Relaxed structures from a DFT study of C on As's site at the Ga core of the perfect 60° dislocation in GaAs (F-43m)

They can include metastable forms and reference structures, such as a clean host or a free molecule. Learned potentials proposed many of the starting structures, and made any amorphous part.

The defect in the dipole's cell (As287CGa288, charge -1), relaxed in r2SCAN:
576
Lattice="18.9511 -19.7375 -0.8986 22.6495 19.7375 0.508 0 0 16.0337" pbc="T T T"
As 24.857 -0.445 -0.23
As 23.041 -3.706 0.016
Ga 18.348 -2.878 0.001
Ga 25.364 -2.893 0.02
Ga 23.189 -6.17 0.143
As 16.109 -3.751 0.088
As 20.64 -16.859 0.211
Ga 23.023 -16.019 0.207
As 23.196 -13.549 0.237
As 25.628 -10.249 0.232
Ga 20.93 -9.451 0.224
As 20.88 -6.99 0.165
As 28.014 -6.855 0.209
Ga 16.273 -6.192 0.225
C 30.29 -3.513 0.231
Ga 16.101 -16.048 0.27
As 16.27 -13.588 0.328
Ga 18.575 -12.743 0.267
Ga 25.563 -12.745 0.253
As 18.625 -10.286 0.268
Ga 27.978 -9.383 0.272
Ga 30.3 -5.635 0.263
Ga 14.071 -9.479 0.387
As 14.015 -7.056 0.391
Ga 11.646 -3.017 0.417
Ga 32.368 -2.919 0.435
As 11.138 -0.642 0.383
As 11.787 -10.288 0.512
Ga 9.475 -6.369 0.623
As 7.162 -7.05 0.726
As 9.471 -3.985 0.746
As 33.382 -0.445 0.738
As 40.405 -0.439 0.664
Ga 35.807 0.403 0.697
As 36.439 2.838 0.84
Ga 5.161 -2.856 0.877
Ga 1.181 0.443 1.048
Ga 32.143 3.962 1.008
Ga 34.445 7.042 0.962
As 5.702 -0.439 1.073
Ga 8.131 0.334 1.069
As 8.822 2.748 1.139
As 29.907 3.108 1.141
As 32.134 6.354 1.061
Ga 27.565 7.074 1.238
Ga 29.816 10.279 1.164
Ga 11.36 3.46 1.267
As 11.316 6.012 1.252
As 25.32 6.177 1.349
Ga 13.651 6.94 1.328
As 13.654 9.463 1.276
As 27.523 9.495 1.257
Ga 15.999 10.288 1.348
Ga 25.326 13.589 1.34
Ga 25.463 3.727 1.403
As 18.409 6.154 1.407
Ga 20.716 6.982 1.402
As 20.669 9.444 1.375
Ga 22.974 10.279 1.35
As 23.023 12.736 1.38
As 16.042 12.771 1.354
Ga 18.401 13.555 1.395
As 25.492 16.041 1.42
As 14.45 -0.54 1.549
As 16.257 2.839 1.464
As 23.223 2.854 1.501
Ga 18.563 3.687 1.491
As 18.586 16.019 1.456
Ga 20.965 16.861 1.466
As 21.381 -0.443 1.75
As 28.325 -0.436 1.712
Ga 16.682 0.389 1.67
Ga 23.644 0.411 1.72
Ga 29.16 -2.897 1.831
As 19.535 -3.714 2.028
As 26.699 -3.649 2.036
Ga 21.817 -2.884 1.987
Ga 14.939 -2.926 2.075
Ga 30.261 0.899 2.072
Ga 19.526 -16.024 2.221
Ga 22.04 -12.73 2.241
As 22.098 -10.265 2.229
Ga 24.43 -9.445 2.224
As 17.426 -7.011 2.229
As 24.4 -6.972 2.162
Ga 19.706 -6.169 2.161
Ga 26.727 -6.122 2.17
As 17.189 -16.888 2.258
As 19.709 -13.564 2.263
Ga 15.18 -12.73 2.346
As 29.121 -10.299 2.291
Ga 17.486 -9.458 2.277
As 31.449 -6.82 2.255
As 15.202 -10.294 2.376
Ga 12.873 -6.263 2.414
As 12.754 -3.849 2.401
As 33.889 -3.623 2.415
Ga 10.641 -9.521 2.54
Ga 33.824 -6.099 2.457
Ga 36.355 -2.868 2.535
As 10.615 -7.121 2.599
As 36.924 -0.441 2.676
Ga 39.315 0.416 2.67
Ga 6.072 -6.208 2.755
Ga 8.458 -3.094 2.793
Ga 32.56 0.713 2.776
As 6.154 -3.775 2.856
Ga 35.458 3.784 2.859
As 35.54 6.208 2.944
As 2.257 -0.415 3.045
As 33.172 3.072 2.98
As 9.046 -0.726 3.095
Ga 4.639 0.439 3.075
As 5.201 2.866 3.107
Ga 7.652 3.628 3.137
Ga 30.999 7.112 3.088
As 30.966 9.515 3.146
Ga 28.768 3.901 3.16
As 7.762 6.121 3.162
As 28.719 6.31 3.226
Ga 10.141 6.908 3.232
Ga 12.476 10.377 3.237
As 12.671 2.71 3.31
As 24.115 9.451 3.346
Ga 26.394 10.305 3.277
As 26.423 12.742 3.327
Ga 13.15 0.239 3.432
As 26.619 2.876 3.403
Ga 14.993 3.644 3.424
As 14.879 6.131 3.354
As 21.888 6.156 3.41
Ga 17.209 6.972 3.397
Ga 24.169 6.999 3.357
As 17.177 9.449 3.359
Ga 19.506 10.266 3.379
As 19.561 12.731 3.395
Ga 21.89 13.562 3.393
Ga 24.415 16.889 3.439
As 19.775 2.856 3.52
Ga 22.052 3.698 3.489
As 22.078 16.022 3.457
As 17.91 -0.444 3.722
Ga 20.174 0.409 3.712
Ga 27.092 0.442 3.675
As 24.85 -0.444 3.767
As 23.058 -3.706 4.013
Ga 18.349 -2.879 4.009
Ga 25.385 -2.878 3.996
Ga 23.194 -6.169 4.149
As 16.11 -3.751 4.097
As 30.353 -3.44 4.138
As 20.637 -16.861 4.217
Ga 23.019 -16.024 4.214
As 23.19 -13.556 4.244
As 25.612 -10.27 4.239
Ga 20.933 -9.449 4.231
As 20.883 -6.988 4.173
As 27.968 -6.911 4.208
Ga 16.273 -6.192 4.234
Ga 16.115 -16.04 4.277
As 16.275 -13.583 4.336
Ga 25.555 -12.759 4.26
Ga 18.579 -12.74 4.275
As 18.628 -10.283 4.276
Ga 27.958 -9.424 4.278
Ga 30.321 -5.982 4.27
Ga 14.072 -9.479 4.395
As 14.016 -7.056 4.4
Ga 11.647 -3.017 4.427
As 11.138 -0.642 4.392
As 11.788 -10.288 4.521
Ga 32.859 -2.772 4.48
Ga 9.474 -6.368 4.631
As 7.161 -7.049 4.735
As 40.4 -0.438 4.664
As 33.488 -0.337 4.742
Ga 35.888 0.434 4.701
As 9.471 -3.985 4.756
As 36.455 2.861 4.845
Ga 5.161 -2.856 4.885
Ga 32.142 3.964 5.014
Ga 34.446 7.042 4.97
As 5.701 -0.439 5.081
Ga 8.13 0.334 5.076
Ga 1.177 0.441 5.052
As 8.821 2.748 5.147
As 32.134 6.355 5.069
As 29.903 3.117 5.155
Ga 27.565 7.073 5.247
Ga 29.815 10.279 5.173
Ga 11.36 3.46 5.274
As 11.316 6.013 5.257
Ga 13.649 6.946 5.329
As 13.648 9.472 5.268
As 27.523 9.495 5.266
Ga 25.325 13.589 5.348
Ga 25.467 3.718 5.404
As 18.409 6.153 5.415
As 25.323 6.171 5.354
Ga 20.716 6.981 5.41
As 20.669 9.443 5.383
Ga 15.997 10.282 5.353
Ga 22.974 10.278 5.358
As 23.023 12.736 5.387
As 16.053 12.766 5.354
Ga 18.408 13.562 5.4
As 18.57 16.028 5.439
As 25.492 16.042 5.427
As 16.259 2.838 5.472
As 23.225 2.852 5.508
Ga 18.564 3.686 5.5
Ga 20.955 16.862 5.462
As 14.452 -0.54 5.558
Ga 16.685 0.389 5.679
Ga 23.647 0.412 5.733
As 21.385 -0.444 5.757
As 28.288 -0.367 5.769
As 19.542 -3.713 6.033
Ga 21.827 -2.885 5.99
As 26.624 -3.66 6.072
Ga 14.941 -2.926 6.084
Ga 28.97 -2.776 6.091
Ga 30.276 0.905 6.061
Ga 19.531 -16.023 6.231
Ga 22.04 -12.732 6.25
As 22.097 -10.266 6.238
Ga 24.429 -9.45 6.233
As 17.428 -7.01 6.238
As 24.399 -6.975 6.171
Ga 19.708 -6.169 6.169
Ga 26.731 -6.14 6.191
As 17.196 -16.885 6.267
As 19.71 -13.564 6.271
As 29.12 -10.313 6.302
Ga 17.488 -9.457 6.285
As 31.476 -6.883 6.316
Ga 15.182 -12.729 6.355
As 15.203 -10.294 6.384
Ga 12.874 -6.262 6.422
As 12.756 -3.849 6.41
Ga 10.641 -9.52 6.548
Ga 33.853 -6.122 6.461
As 34.007 -3.638 6.505
As 10.616 -7.121 6.608
Ga 36.434 -2.867 6.574
As 36.957 -0.434 6.693
Ga 39.337 0.418 6.685
Ga 6.07 -6.207 6.763
Ga 8.455 -3.094 6.802
Ga 32.572 0.723 6.789
As 6.151 -3.775 6.865
Ga 35.462 3.786 6.869
As 33.173 3.081 6.989
As 35.541 6.21 6.952
As 9.044 -0.725 7.104
As 2.254 -0.415 7.051
Ga 4.637 0.437 7.082
As 5.199 2.865 7.115
Ga 7.65 3.624 7.146
Ga 30.999 7.113 7.097
Ga 28.767 3.906 7.177
As 7.76 6.115 7.17
As 28.719 6.314 7.236
Ga 10.14 6.898 7.242
As 30.967 9.516 7.155
As 12.67 2.711 7.318
Ga 12.489 10.328 7.266
Ga 26.393 10.306 7.286
As 26.421 12.743 7.336
Ga 13.149 0.239 7.439
As 26.608 2.905 7.428
Ga 14.992 3.645 7.43
As 14.877 6.133 7.359
As 21.889 6.156 7.419
Ga 17.209 6.97 7.404
Ga 24.17 6.995 7.365
As 17.177 9.447 7.366
As 24.115 9.449 7.354
Ga 19.506 10.267 7.385
As 19.564 12.733 7.401
Ga 21.892 13.565 7.399
Ga 24.412 16.89 7.444
As 19.778 2.855 7.529
Ga 22.055 3.698 7.5
As 22.073 16.025 7.458
As 17.914 -0.443 7.732
Ga 20.181 0.407 7.724
Ga 27.063 0.488 7.73
As 24.841 -0.438 7.791
As 23.037 -3.709 8.035
Ga 18.358 -2.878 8.019
Ga 25.348 -2.874 8.039
As 16.116 -3.749 8.106
As 20.64 -16.86 8.227
Ga 23.021 -16.024 8.224
As 25.61 -10.272 8.249
Ga 20.932 -9.45 8.241
As 20.884 -6.989 8.182
As 27.964 -6.919 8.227
Ga 16.275 -6.191 8.242
Ga 23.194 -6.172 8.162
As 30.339 -3.435 8.22
Ga 16.119 -16.038 8.286
As 16.277 -13.582 8.345
As 23.189 -13.557 8.254
Ga 25.554 -12.762 8.269
Ga 18.58 -12.74 8.284
As 18.627 -10.283 8.285
Ga 27.958 -9.436 8.289
Ga 30.306 -5.989 8.292
Ga 14.073 -9.478 8.404
As 14.017 -7.055 8.408
Ga 11.646 -3.016 8.434
As 11.137 -0.641 8.4
As 11.788 -10.288 8.529
Ga 32.871 -2.747 8.506
Ga 9.474 -6.368 8.639
As 7.161 -7.049 8.743
As 40.413 -0.437 8.681
Ga 35.903 0.44 8.71
As 9.47 -3.985 8.763
As 33.495 -0.323 8.755
Ga 5.155 -2.856 8.894
As 36.458 2.865 8.855
Ga 32.141 3.965 9.026
Ga 34.447 7.042 8.979
As 5.697 -0.439 9.09
Ga 8.127 0.333 9.085
Ga 1.184 0.441 9.065
As 32.134 6.356 9.078
As 8.82 2.746 9.156
As 29.904 3.113 9.164
Ga 29.815 10.28 9.182
Ga 11.359 3.457 9.284
As 11.316 6.007 9.268
Ga 13.653 6.93 9.344
Ga 27.564 7.077 9.257
As 13.657 9.449 9.293
As 27.522 9.498 9.274
Ga 25.461 3.727 9.435
As 18.408 6.153 9.423
As 25.32 6.178 9.369
Ga 20.715 6.982 9.418
As 20.667 9.446 9.391
Ga 16.002 10.273 9.365
Ga 22.972 10.28 9.365
As 23.02 12.739 9.396
As 16.062 12.758 9.37
Ga 18.42 13.557 9.413
Ga 25.323 13.59 9.357
As 25.483 16.044 9.437
As 16.257 2.842 9.48
As 23.223 2.854 9.523
Ga 18.564 3.687 9.508
As 18.61 16.021 9.473
Ga 20.981 16.861 9.482
As 14.451 -0.539 9.565
Ga 16.683 0.391 9.686
As 21.387 -0.443 9.775
As 28.286 -0.365 9.801
Ga 23.649 0.414 9.762
As 19.544 -3.712 10.05
Ga 21.83 -2.883 10.019
As 26.625 -3.66 10.097
Ga 14.94 -2.926 10.09
Ga 30.274 0.906 10.088
Ga 19.531 -16.023 10.24
As 22.097 -10.266 10.247
Ga 24.428 -9.449 10.244
As 17.429 -7.01 10.246
As 24.399 -6.974 10.184
Ga 19.709 -6.168 10.18
Ga 26.732 -6.14 10.216
Ga 28.967 -2.771 10.189
As 17.196 -16.885 10.277
As 19.71 -13.563 10.281
Ga 22.04 -12.731 10.259
As 29.119 -10.313 10.314
Ga 17.488 -9.457 10.295
As 31.477 -6.884 10.328
Ga 15.183 -12.729 10.364
As 15.203 -10.293 10.393
Ga 12.873 -6.262 10.43
As 12.755 -3.849 10.416
Ga 33.853 -6.122 10.469
As 34.009 -3.639 10.517
Ga 10.641 -9.52 10.557
As 10.616 -7.121 10.616
Ga 36.435 -2.866 10.585
As 36.955 -0.433 10.706
Ga 39.335 0.418 10.696
Ga 6.071 -6.207 10.771
Ga 8.455 -3.093 10.81
Ga 32.572 0.722 10.809
As 6.151 -3.774 10.872
Ga 35.463 3.786 10.882
As 33.174 3.081 10.999
As 35.542 6.21 10.962
As 9.044 -0.725 11.112
As 2.254 -0.414 11.066
Ga 4.637 0.437 11.094
As 5.199 2.864 11.125
Ga 30.999 7.112 11.107
Ga 7.65 3.624 11.155
Ga 28.761 3.906 11.186
As 7.76 6.115 11.18
As 28.719 6.314 11.243
As 30.967 9.515 11.163
As 12.671 2.711 11.327
Ga 10.14 6.898 11.252
Ga 12.489 10.328 11.278
Ga 26.393 10.308 11.294
As 26.421 12.744 11.344
Ga 13.15 0.24 11.448
As 26.613 2.886 11.445
Ga 14.991 3.646 11.443
As 14.877 6.135 11.378
As 21.887 6.158 11.427
Ga 17.209 6.97 11.415
Ga 24.166 7.004 11.375
As 17.177 9.446 11.381
As 24.113 9.455 11.362
Ga 19.506 10.267 11.398
As 19.563 12.733 11.419
Ga 21.891 13.565 11.413
As 19.774 2.857 11.538
Ga 22.05 3.699 11.511
As 22.071 16.025 11.486
Ga 24.411 16.89 11.462
As 17.909 -0.443 11.739
Ga 20.173 0.409 11.735
As 24.857 -0.442 11.815
Ga 27.096 0.459 11.795
Ga 18.348 -2.878 12.027
As 16.109 -3.751 12.113
As 23.065 -3.702 12.059
Ga 25.396 -2.875 12.092
As 20.637 -16.861 12.238
Ga 23.019 -16.024 12.233
As 20.885 -6.986 12.191
As 27.968 -6.91 12.248
Ga 23.195 -6.167 12.175
Ga 16.115 -16.04 12.295
As 23.19 -13.556 12.263
Ga 25.555 -12.759 12.278
Ga 18.579 -12.74 12.293
As 18.628 -10.283 12.294
As 25.612 -10.27 12.259
Ga 20.934 -9.448 12.25
Ga 27.957 -9.423 12.299
Ga 16.273 -6.192 12.25
Ga 30.321 -5.986 12.314
As 30.35 -3.441 12.309
As 16.276 -13.583 12.354
Ga 14.071 -9.479 12.412
As 14.015 -7.056 12.416
Ga 11.646 -3.016 12.441
As 11.137 -0.641 12.407
As 11.787 -10.29 12.538
Ga 32.86 -2.768 12.522
Ga 9.474 -6.368 12.647
As 40.4 -0.438 12.697
Ga 35.881 0.435 12.721
As 7.161 -7.049 12.751
As 9.47 -3.985 12.771
As 33.479 -0.333 12.774
Ga 5.161 -2.856 12.903
As 36.456 2.86 12.866
Ga 32.139 3.957 13.038
Ga 34.444 7.04 12.988
As 5.702 -0.438 13.099
Ga 8.131 0.335 13.094
Ga 1.177 0.441 13.078
As 32.133 6.35 13.087
As 8.821 2.748 13.165
As 29.901 3.107 13.166
Ga 29.815 10.28 13.19
Ga 11.36 3.46 13.293
As 11.316 6.013 13.279
Ga 27.564 7.076 13.265
As 13.646 9.475 13.32
As 27.522 9.497 13.282
Ga 25.458 3.735 13.433
As 18.408 6.153 13.433
As 25.318 6.183 13.375
Ga 13.649 6.947 13.36
Ga 20.715 6.982 13.427
As 20.669 9.444 13.401
Ga 15.997 10.279 13.376
Ga 22.973 10.28 13.375
As 23.022 12.738 13.406
As 16.053 12.763 13.384
Ga 18.408 13.562 13.426
Ga 25.326 13.589 13.366
As 25.492 16.042 13.447
As 16.257 2.839 13.49
As 23.222 2.854 13.529
Ga 18.562 3.687 13.518
As 18.568 16.028 13.508
Ga 20.954 16.862 13.503
As 14.45 -0.54 13.573
Ga 16.682 0.389 13.695
As 28.336 -0.478 13.842
As 21.38 -0.442 13.779
Ga 23.644 0.411 13.77
Ga 21.816 -2.884 14.019
As 19.534 -3.713 14.053
As 26.729 -3.646 14.145
Ga 14.938 -2.926 14.099
Ga 30.252 0.898 14.097
As 24.401 -6.971 14.191
Ga 19.706 -6.169 14.187
Ga 26.728 -6.118 14.238
As 17.188 -16.887 14.288
Ga 19.527 -16.023 14.25
As 19.709 -13.564 14.29
Ga 22.04 -12.73 14.268
As 22.099 -10.265 14.256
As 29.119 -10.301 14.324
Ga 17.486 -9.458 14.303
Ga 24.431 -9.444 14.254
As 17.426 -7.011 14.254
Ga 15.18 -12.73 14.372
As 15.202 -10.294 14.401
As 31.441 -6.819 14.387
Ga 12.873 -6.263 14.438
As 12.754 -3.849 14.425
Ga 33.825 -6.108 14.472
Ga 29.223 -2.944 14.507
Ga 10.641 -9.521 14.565
As 10.615 -7.121 14.624
As 33.898 -3.633 14.583
Ga 36.36 -2.862 14.625
As 36.921 -0.436 14.724
Ga 39.314 0.417 14.711
Ga 6.072 -6.207 14.78
Ga 8.458 -3.094 14.818
Ga 32.543 0.719 14.836
As 6.154 -3.775 14.881
Ga 35.46 3.784 14.892
As 33.174 3.072 15.009
As 35.54 6.208 14.97
As 9.045 -0.726 15.121
As 2.257 -0.415 15.073
Ga 4.64 0.439 15.102
As 5.201 2.866 15.133
Ga 30.999 7.112 15.114
Ga 7.652 3.627 15.164
Ga 28.765 3.901 15.19
As 7.762 6.12 15.189
As 30.967 9.515 15.171
As 12.671 2.711 15.336
As 28.72 6.311 15.251
Ga 10.141 6.906 15.262
Ga 26.394 10.306 15.303
Ga 12.472 10.374 15.308
As 26.608 2.897 15.437
As 14.879 6.132 15.382
As 21.887 6.158 15.436
Ga 17.209 6.972 15.424
Ga 24.167 7.002 15.384
As 17.177 9.448 15.388
As 24.114 9.453 15.372
Ga 19.506 10.266 15.405
As 19.562 12.731 15.424
As 26.423 12.743 15.353
Ga 21.89 13.563 15.42
Ga 13.15 0.239 15.456
As 19.774 2.857 15.547
Ga 14.992 3.644 15.45
Ga 22.051 3.7 15.516
As 22.078 16.022 15.487
Ga 24.415 16.889 15.466
As 17.907 -0.444 15.748
Ga 20.171 0.409 15.74
Ga 27.092 0.477 15.73
